Relaxed structures: AuIn

In AuIn, every Au atom was replaced by Cu or Pd. Each began in the structure of AuIn, and the atoms and the lattice relaxed within its symmetry.

AuIn (P63/mmc), relaxed in LDA (Quantum ESPRESSO):
{"group": "P6_3/mmc", "cell": {"a": 4.206, "c": 5.519}, "sites": [["Au", "2a", 0, 0, 0], ["In", "2c", "1/3", "2/3", 0.25]]}

AuIn (P63/mmc), relaxed in TM (VASP):
{"group": "P6_3/mmc", "cell": {"a": 4.258, "c": 5.576}, "sites": [["Au", "2a", 0, 0, 0], ["In", "2c", "1/3", "2/3", 0.25]]}

AuIn (P63/mmc), relaxed in HSEsol+SOC (our DFT code):
{"group": "P6_3/mmc", "cell": {"a": 4.268, "c": 5.452}, "sites": [["Au", "2a", 0, 0, 0], ["In", "2c", "1/3", "2/3", 0.25]]}

AuIn (P63/mmc), relaxed in WC (SIESTA):
{"group": "P6_3/mmc", "cell": {"a": 4.275, "c": 5.64}, "sites": [["Au", "2a", 0, 0, 0], ["In", "2c", "1/3", "2/3", 0.25]]}

CuIn (P63/mmc), relaxed in LDA (Quantum ESPRESSO):
{"group": "P6_3/mmc", "cell": {"a": 4.077, "c": 4.845}, "sites": [["Cu", "2a", 0, 0, 0], ["In", "2c", "1/3", "2/3", 0.25]]}

CuIn (P63/mmc), relaxed in TM (VASP):
{"group": "P6_3/mmc", "cell": {"a": 4.144, "c": 4.874}, "sites": [["Cu", "2a", 0, 0, 0], ["In", "2c", "1/3", "2/3", 0.25]]}

CuIn (P63/mmc), relaxed in WC (SIESTA):
{"group": "P6_3/mmc", "cell": {"a": 4.177, "c": 4.911}, "sites": [["Cu", "2a", 0, 0, 0], ["In", "2c", "1/3", "2/3", 0.25]]}

PdIn (P63/mmc), unstable to distortion according to a learned potential, relaxed in LDA (Quantum ESPRESSO):
{"group": "P6_3/mmc", "cell": {"a": 3.996, "c": 5.535}, "sites": [["In", "2c", "1/3", "2/3", 0.25], ["Pd", "2a", 0, 0, 0]]}

PdIn (P63/mmc), unstable to distortion according to a learned potential, relaxed in TM (VASP):
{"group": "P6_3/mmc", "cell": {"a": 4.051, "c": 5.608}, "sites": [["In", "2c", "1/3", "2/3", 0.25], ["Pd", "2a", 0, 0, 0]]}

PdIn (P63/mmc), unstable to distortion according to a learned potential, relaxed in HSEsol+SOC (our DFT code):
{"group": "P6_3/mmc", "cell": {"a": 4.019, "c": 5.605}, "sites": [["In", "2c", "1/3", "2/3", 0.25], ["Pd", "2a", 0, 0, 0]]}

PdIn (P63/mmc), unstable to distortion according to a learned potential, relaxed in WC (SIESTA):
{"group": "P6_3/mmc", "cell": {"a": 4.106, "c": 5.554}, "sites": [["In", "2c", "1/3", "2/3", 0.25], ["Pd", "2a", 0, 0, 0]]}

PdIn (P63/mmc), held on the lattice of AuIn, relaxed in r2SCAN (our DFT code):
{"group": "P6_3/mmc", "cell": {"a": 4.285, "c": 5.629}, "sites": [["In", "2c", "1/3", "2/3", 0.25], ["Pd", "2a", 0, 0, 0]]}

PdIn (P63/mmc), held on the lattice of AuIn, relaxed in PBEsol (our DFT code):
{"group": "P6_3/mmc", "cell": {"a": 4.269, "c": 5.56}, "sites": [["In", "2c", "1/3", "2/3", 0.25], ["Pd", "2a", 0, 0, 0]]}

PdIn (P63/mmc), held on the lattice of AuIn, relaxed in LDA (Quantum ESPRESSO):
{"group": "P6_3/mmc", "cell": {"a": 4.205, "c": 5.52}, "sites": [["In", "2c", "1/3", "2/3", 0.25], ["Pd", "2a", 0, 0, 0]]}

PdIn (P63/mmc), held on the lattice of AuIn, relaxed in TM (VASP):
{"group": "P6_3/mmc", "cell": {"a": 4.257, "c": 5.578}, "sites": [["In", "2c", "1/3", "2/3", 0.25], ["Pd", "2a", 0, 0, 0]]}

PdIn (P63/mmc), held on the lattice of AuIn, relaxed in HSE06 (our DFT code):
{"group": "P6_3/mmc", "cell": {"a": 4.3, "c": 5.63}, "sites": [["In", "2c", "1/3", "2/3", 0.25], ["Pd", "2a", 0, 0, 0]]}

PdIn (P63/mmc), held on the lattice of AuIn, relaxed in WC (SIESTA):
{"group": "P6_3/mmc", "cell": {"a": 4.276, "c": 5.64}, "sites": [["In", "2c", "1/3", "2/3", 0.25], ["Pd", "2a", 0, 0, 0]]}
